Relaxed crystal structures

K2AlHF4 (P4/mmm), relaxed in r2SCAN:
{"group": "P4/mmm", "cell": {"a": 5.969, "c": 3.509}, "sites": [["K", "2e", 0, 0.5, 0.5], ["Al", "1a", 0, 0, 0], ["H", "1b", 0, 0, 0.5], ["F", "4j", 0.2126, 0.2126, 0]]}

KAlTe2 (C2/c), relaxed in r2SCAN:
{"group": "C2/c", "cell": {"a": 11.907, "b": 11.906, "c": 16.556, "beta": 100.42}, "sites": [["K", "8f", 0.4645, 0.1874, 0.1113], ["K", "8f", 0.2166, 0.0616, 0.6172], ["Al", "8f", 0.3989, 0.1891, 0.8391], ["Al", "8f", 0.1457, 0.0642, 0.3392], ["Te", "4e", 0, 0.9296, 0.25], ["Te", "4e", 0, 0.4455, 0.25], ["Te", "8f", 0.204, 0.4374, 0.0653], ["Te", "8f", 0.2581, 0.1878, 0.2504], ["Te", "8f", 0.4531, 0.3129, 0.562]]}

KAlTe2 (I-42d), relaxed in r2SCAN:
{"group": "I-42d", "cell": {"a": 7.851, "c": 9.436}, "sites": [["Al", "4a", 0, 0, 0], ["K", "4b", 0, 0, 0.5], ["Te", "8d", 0.1635, 0.25, 0.125]]}

KLiAl2Te4 (I-4), relaxed in r2SCAN:
{"group": "I-4", "cell": {"a": 7.304, "c": 10.119}, "sites": [["Al", "2a", 0, 0, 0], ["Al", "2c", 0, 0.5, 0.25], ["K", "2b", 0, 0, 0.5], ["Li", "2d", 0, 0.5, 0.75], ["Te", "8g", 0.1893, 0.2286, 0.1433]]}

KTlAl2Te4 (I-4), relaxed in r2SCAN:
{"group": "I-4", "cell": {"a": 7.842, "c": 9.291}, "sites": [["Al", "2a", 0, 0, 0], ["Al", "2c", 0, 0.5, 0.25], ["K", "2b", 0, 0, 0.5], ["Tl", "2d", 0, 0.5, 0.75], ["Te", "8g", 0.1659, 0.2492, 0.1253]]}

K3TlAl4Te8 (Cc), relaxed in r2SCAN:
{"group": "Cc", "cell": {"a": 11.925, "b": 11.884, "c": 16.454, "beta": 100.99}, "sites": [["Tl", "4a", 0.4845, 0.1595, 0.1113], ["K", "4a", 0.5386, 0.2032, 0.391], ["K", "4a", 0.2223, 0.0642, 0.6225], ["K", "4a", 0.792, 0.0508, 0.8877], ["Al", "4a", 0.3903, 0.1896, 0.8482], ["Al", "4a", 0.5907, 0.1834, 0.6684], ["Al", "4a", 0.1341, 0.0649, 0.3394], ["Al", "4a", 0.8433, 0.0699, 0.1607], ["Te", "4a", -0.0076, 0.9312, 0.242], ["Te", "4a", -0.001, 0.4477, 0.2665], ["Te", "4a", 0.1756, 0.4551, 0.0683], ["Te", "4a", 0.7749, 0.4295, 0.4394], ["Te", "4a", 0.2503, 0.1908, 0.2543], ["Te", "4a", 0.7345, 0.1899, 0.2536], ["Te", "4a", 0.4303, 0.2912, 0.5653], ["Te", "4a", 0.5273, 0.3285, 0.9441]]}

K3InAl4Te8 (Cc), relaxed in r2SCAN:
{"group": "Cc", "cell": {"a": 11.928, "b": 11.891, "c": 16.456, "beta": 101.76}, "sites": [["In", "4a", 0.4845, 0.1535, 0.1113], ["K", "4a", 0.5317, 0.2073, 0.3952], ["K", "4a", 0.2103, 0.0559, 0.6283], ["K", "4a", 0.7854, 0.0464, 0.8925], ["Al", "4a", 0.3822, 0.1855, 0.8529], ["Al", "4a", 0.5807, 0.1804, 0.6739], ["Al", "4a", 0.1263, 0.0704, 0.3451], ["Al", "4a", 0.8346, 0.0739, 0.1658], ["Te", "4a", -0.0158, 0.9355, 0.2478], ["Te", "4a", -0.0105, 0.4517, 0.2709], ["Te", "4a", 0.164, 0.4588, 0.0731], ["Te", "4a", 0.7691, 0.4335, 0.4446], ["Te", "4a", 0.242, 0.1957, 0.2607], ["Te", "4a", 0.7249, 0.1944, 0.2569], ["Te", "4a", 0.4198, 0.2883, 0.5695], ["Te", "4a", 0.5201, 0.324, 0.9503]]}

KBa2AlTe4 (I-42m), relaxed in r2SCAN:
{"group": "I-42m", "cell": {"a": 8.322, "c": 8.509}, "sites": [["Al", "2a", 0, 0, 0], ["K", "2b", 0, 0, 0.5], ["Ba", "4c", 0, 0.5, 0], ["Te", "8i", 0.1841, 0.1841, 0.1851]]}

KTlAl2Te4 (Cc), relaxed in r2SCAN:
{"group": "Cc", "cell": {"a": 11.866, "b": 11.858, "c": 16.459, "beta": 101.12}, "sites": [["Tl", "4a", 0.486, 0.1612, 0.116], ["K", "4a", 0.5475, 0.2056, 0.3956], ["Tl", "4a", 0.2377, 0.0727, 0.6326], ["K", "4a", 0.8019, 0.0499, 0.8926], ["Al", "4a", 0.3991, 0.1893, 0.8539], ["Al", "4a", 0.5983, 0.1824, 0.672], ["Al", "4a", 0.1429, 0.0655, 0.3442], ["Al", "4a", 0.8505, 0.0711, 0.1638], ["Te", "4a", 0.0013, 0.9326, 0.2447], ["Te", "4a", 0.0068, 0.4485, 0.271], ["Te", "4a", 0.1817, 0.4566, 0.0717], ["Te", "4a", 0.783, 0.4297, 0.4447], ["Te", "4a", 0.2586, 0.1911, 0.2579], ["Te", "4a", 0.7419, 0.1916, 0.2573], ["Te", "4a", 0.4333, 0.2859, 0.569], ["Te", "4a", 0.5366, 0.3289, 0.9495]]}
